Relaxed structures from a DFT study of Cl on O's site in amorphous In-Ga-Zn oxide (In:Ga:Zn = 5:1:3)

They can include metastable forms and reference structures, such as a clean host or a free molecule. Learned potentials proposed many of the starting structures, and made any amorphous part.

A periodic cell (ClGa8In40O95Zn24, charge +1), relaxed in r2SCAN:
168
Lattice="13.0195 0 0 0 13.0195 0 0 0 13.0195" pbc="T T T"
O 5.546 0.514 0.06
O 0.597 8.439 0.118
O 10.877 10.459 0.102
In 1.215 0.989 0.252
O 11.143 7.249 0.315
In 2.768 8.899 0.323
In 8.98 7.291 0.527
O 12.154 0.525 0.614
O 9.574 2.33 0.572
O 6.977 7.936 0.642
In 3.888 12.335 0.621
In 7.892 3.687 0.749
O 4.04 5.104 0.758
In 11.625 2.811 0.876
In 2.186 4.035 0.935
Ga 6.285 9.608 0.92
O 2.494 10.858 0.87
O 5.903 3.086 1.142
In 5.183 6.887 1.068
O 0.627 2.682 1.417
In 11.864 9.003 1.373
Zn 9.123 0.625 1.496
Zn 9.41 10.757 1.504
O 4.718 8.952 1.686
O 7.429 10.88 1.678
Zn 5.756 1.193 1.943
O 2.389 0.539 2
O 9.689 8.88 1.978
Cl 0.489 5.843 2.085
Zn 12.128 12.674 2.36
O 12.73 10.803 2.549
O 8.87 6.245 2.622
O 2.142 8.591 2.569
Zn 1.64 10.636 2.57
O 10.15 12.323 2.553
O 4.879 12.464 2.617
O 7.582 0.653 2.681
O 11.062 3.681 2.717
In 4.78 4.08 2.673
O 2.794 3.486 2.834
O 7.899 3.876 2.808
O 5.586 5.977 2.853
Ga 1.685 1.964 3.27
Ga 9.57 4.501 3.431
O 12.007 8.348 3.457
In 6.597 11.665 3.489
O 0.102 0.846 3.553
O 5.425 2.248 3.589
Zn 7.255 5.842 3.65
In 3.907 9.092 3.621
Zn 0.919 7.725 3.748
In 10 7.683 3.68
Zn 3.301 12.678 3.791
In 7.515 2.176 4.1
In 12.404 4.582 4.086
O 2.7 10.871 4.212
O 10.695 5.757 4.42
O 5.678 10.014 4.359
Zn 9.591 12.254 4.384
O 0.849 3.26 4.553
In 12.315 10.22 4.559
O 2.813 1.253 4.802
O 9.102 3.353 4.949
O 4.212 4.421 4.992
O 0.794 6.196 4.987
O 4.248 7.609 5.113
O 7.774 12.38 5.109
In 2.228 4.673 5.199
Ga 12.799 0.588 5.297
O 10.392 10.663 5.271
O 10.875 0.568 5.509
In 4.596 2.347 5.496
O 9.082 7.942 5.516
O 0.814 9.073 5.46
O 6.99 5.603 5.555
O 0.098 11.837 5.765
Zn 5.04 5.971 5.903
Zn 10.334 2.349 6.042
O 6.655 2.378 5.981
O 11.604 3.919 6.229
In 5.295 9.054 6.202
Zn 10.684 5.751 6.338
In 1.909 10.652 6.403
Zn 0.458 7.481 6.501
In 7.746 3.96 6.729
O 0.407 1.57 6.75
Zn 7.947 6.921 6.752
O 3.253 12.223 6.786
In 10.145 8.936 6.937
Ga 7.328 12.091 6.889
In 10.913 12.013 6.975
In 2.349 0.939 7.242
Ga 0.033 3.333 7.186
O 1.44 4.491 7.186
O 11.584 7.237 7.199
O 6.255 10.632 7.25
O 3.54 9.546 7.322
O 3.782 2.4 7.388
O 6.392 7.792 7.437
O 9.141 5.388 7.454
O 11.614 10.105 7.603
O 9.286 2.526 7.681
O 6.377 0.32 7.826
O 4.615 5.428 7.802
O 8.947 11.814 7.8
Zn 4.492 11.304 7.94
O 1.165 7.522 8.304
Zn 7.687 1.648 8.412
O 8.851 8.446 8.51
O 11.973 12.745 8.555
O 6.84 3.478 8.696
Zn 7.027 9.383 8.677
O 1.432 10.605 8.702
In 10.282 4.078 8.77
O 12.259 3.242 8.907
In 4.683 3.583 8.895
In 1.942 5.601 8.873
In 5.383 6.877 9.122
In 12.156 7.26 9.247
In 2.794 8.833 9.227
O 1.709 0.68 9.278
In 12.373 10.833 9.354
O 5.089 8.904 9.602
Zn 5.692 0.227 9.658
In 12.564 1.262 9.738
Ga 8.679 11.808 9.697
O 4.374 11.779 9.829
O 2.737 3.964 9.932
O 10.387 6.105 9.927
O 7.295 6.355 9.868
O 3.33 6.806 9.871
Ga 8.883 7.282 9.953
O 7.923 0.486 10.055
O 7.289 10.703 10.085
O 4.736 1.815 10.253
O 0.199 5.832 10.305
O 10.271 11.205 10.43
In 2.245 11.779 10.358
O 9.37 3.593 10.54
O 12.075 8.944 10.464
In 7.357 4.423 10.596
In 2.637 1.951 10.706
Zn 5.454 10.346 10.808
O 5.247 4.543 10.958
O 10.958 1.054 11.059
Zn 0.282 4.028 11.107
O 2.397 9.713 11.153
O 0.084 11.597 11.225
O 0.596 2.149 11.384
Zn 10.323 9.495 11.414
In 9.025 1.61 11.489
O 9.039 8.15 11.552
Zn 10.206 5.012 11.693
In 3.535 5.594 11.656
Zn 0.483 9.701 11.686
O 7.287 2.755 11.913
O 2.616 0.033 11.998
In 11.187 12.307 12.129
In 5.194 2.545 12.253
O 1.559 5.204 12.356
O 11.837 4.411 12.475
O 3.975 7.489 12.5
In 12.876 6.439 12.559
O 3.121 2.607 12.674
O 8.523 5.35 12.66
O 5.604 10.809 12.676
O 8.849 12.76 12.758
Zn 7.013 12.22 12.861

A periodic cell (ClGa8In40O95Zn24, charge +1), relaxed in HSE06:
168
Lattice="13.0195 0 0 0 13.0195 0 0 0 13.0195" pbc="T T T"
O 5.509 0.506 0.082
O 0.599 8.441 0.126
O 10.87 10.46 0.108
In 1.168 0.985 0.233
O 11.156 7.253 0.341
In 2.768 8.896 0.33
In 8.991 7.29 0.538
O 12.139 0.508 0.611
O 9.577 2.337 0.57
In 7.894 3.686 0.732
O 4.038 5.113 0.742
O 6.988 7.92 0.659
In 3.83 12.401 0.669
In 11.608 2.831 0.88
In 2.194 4.004 0.893
Ga 6.296 9.596 0.926
O 2.543 10.84 0.884
O 5.916 3.09 1.118
In 5.186 6.891 1.066
O 0.602 2.694 1.337
In 11.861 9.014 1.374
Zn 9.115 0.627 1.505
Zn 9.409 10.756 1.53
O 4.735 8.932 1.698
O 7.424 10.865 1.717
O 2.347 0.506 1.966
Zn 5.767 1.205 1.956
O 9.699 8.875 1.988
Cl 0.545 5.831 2.107
Zn 12.135 12.689 2.372
In 4.766 4.083 2.627
O 8.893 6.256 2.645
O 2.15 8.588 2.578
Zn 1.647 10.629 2.566
O 12.737 10.814 2.561
O 10.151 12.33 2.563
O 4.881 12.488 2.65
O 7.586 0.68 2.707
O 2.838 3.379 2.724
O 11.081 3.688 2.721
O 7.931 3.894 2.78
O 5.583 5.957 2.833
Ga 1.734 1.943 3.285
Ga 9.594 4.516 3.426
O 12.016 8.368 3.447
In 6.583 11.656 3.5
O 0.118 0.876 3.569
O 5.435 2.303 3.579
Zn 7.256 5.83 3.622
In 3.91 9.084 3.617
In 10.029 7.682 3.682
Zn 0.917 7.736 3.767
Zn 3.329 12.641 3.856
In 7.507 2.231 4.079
In 12.431 4.57 4.08
O 2.698 10.847 4.222
O 10.738 5.76 4.409
O 5.651 10.022 4.371
Zn 9.592 12.245 4.395
O 0.925 3.309 4.523
In 12.319 10.233 4.558
O 2.851 1.248 4.787
O 9.1 3.369 4.932
O 4.154 4.44 4.972
O 0.793 6.218 5.021
O 4.254 7.618 5.11
O 7.769 12.328 5.105
Ga 12.807 0.585 5.307
In 2.208 4.722 5.308
O 10.416 10.67 5.281
O 10.89 0.57 5.529
In 4.589 2.389 5.471
O 7 5.597 5.537
O 9.138 7.938 5.523
O 0.79 9.088 5.485
O 0.108 11.839 5.76
Zn 5.051 5.965 5.872
O 6.643 2.408 5.953
Zn 10.326 2.36 6.026
O 11.629 3.906 6.188
In 5.276 9.056 6.205
Zn 10.703 5.743 6.327
In 1.895 10.653 6.416
Zn 0.453 7.5 6.537
O 0.449 1.587 6.729
In 7.739 3.962 6.725
Zn 7.951 6.923 6.715
O 3.225 12.223 6.789
Ga 7.321 12.079 6.885
In 10.164 8.913 6.967
In 10.904 12.012 6.982
Ga 0.015 3.324 7.199
O 1.398 4.509 7.245
O 11.585 7.226 7.235
O 6.234 10.634 7.241
In 2.366 0.947 7.266
O 3.519 9.538 7.323
O 3.777 2.42 7.362
O 9.15 5.374 7.434
O 6.401 7.805 7.414
O 11.59 10.119 7.624
O 9.271 2.539 7.661
O 6.388 0.321 7.815
O 4.677 5.418 7.785
O 8.944 11.829 7.794
Zn 4.466 11.285 7.936
O 1.158 7.521 8.346
Zn 7.691 1.647 8.417
O 8.855 8.432 8.516
O 11.976 12.748 8.55
O 6.83 3.474 8.686
Zn 7.033 9.385 8.652
O 1.431 10.608 8.712
In 10.247 4.072 8.77
O 12.202 3.215 8.884
In 4.671 3.591 8.885
In 1.892 5.603 8.941
In 5.393 6.878 9.091
In 2.798 8.822 9.234
O 1.711 0.68 9.282
In 12.141 7.25 9.275
In 12.38 10.842 9.352
Zn 5.655 0.229 9.619
O 5.078 8.887 9.588
In 12.545 1.261 9.74
Ga 8.679 11.817 9.689
O 4.359 11.77 9.823
O 2.739 3.955 9.914
O 10.372 6.097 9.918
O 7.284 6.344 9.878
O 3.345 6.785 9.86
O 7.947 0.495 10.05
Ga 8.871 7.272 9.961
O 7.291 10.708 10.049
O 4.725 1.817 10.24
O 0.173 5.823 10.324
O 12.065 8.949 10.448
O 10.26 11.214 10.437
In 2.24 11.773 10.368
O 9.352 3.593 10.538
In 7.337 4.404 10.574
In 2.63 1.952 10.698
Zn 5.47 10.338 10.793
O 5.242 4.528 10.956
O 10.952 1.039 11.065
O 2.391 9.705 11.144
Zn 0.268 4.031 11.154
O 0.072 11.582 11.222
O 0.589 2.15 11.355
Zn 10.318 9.501 11.411
In 9.024 1.602 11.496
O 9.056 8.132 11.559
Zn 10.193 5.017 11.683
In 3.555 5.602 11.658
Zn 0.48 9.674 11.666
O 7.289 2.754 11.903
O 2.576 0.033 12.002
In 11.185 12.296 12.128
In 5.202 2.533 12.24
O 1.568 5.217 12.353
O 11.822 4.432 12.492
O 3.964 7.489 12.515
O 3.14 2.611 12.632
In 12.883 6.429 12.621
O 8.538 5.354 12.688
O 5.658 10.773 12.661
O 8.821 12.776 12.77
Zn 6.99 12.216 12.877
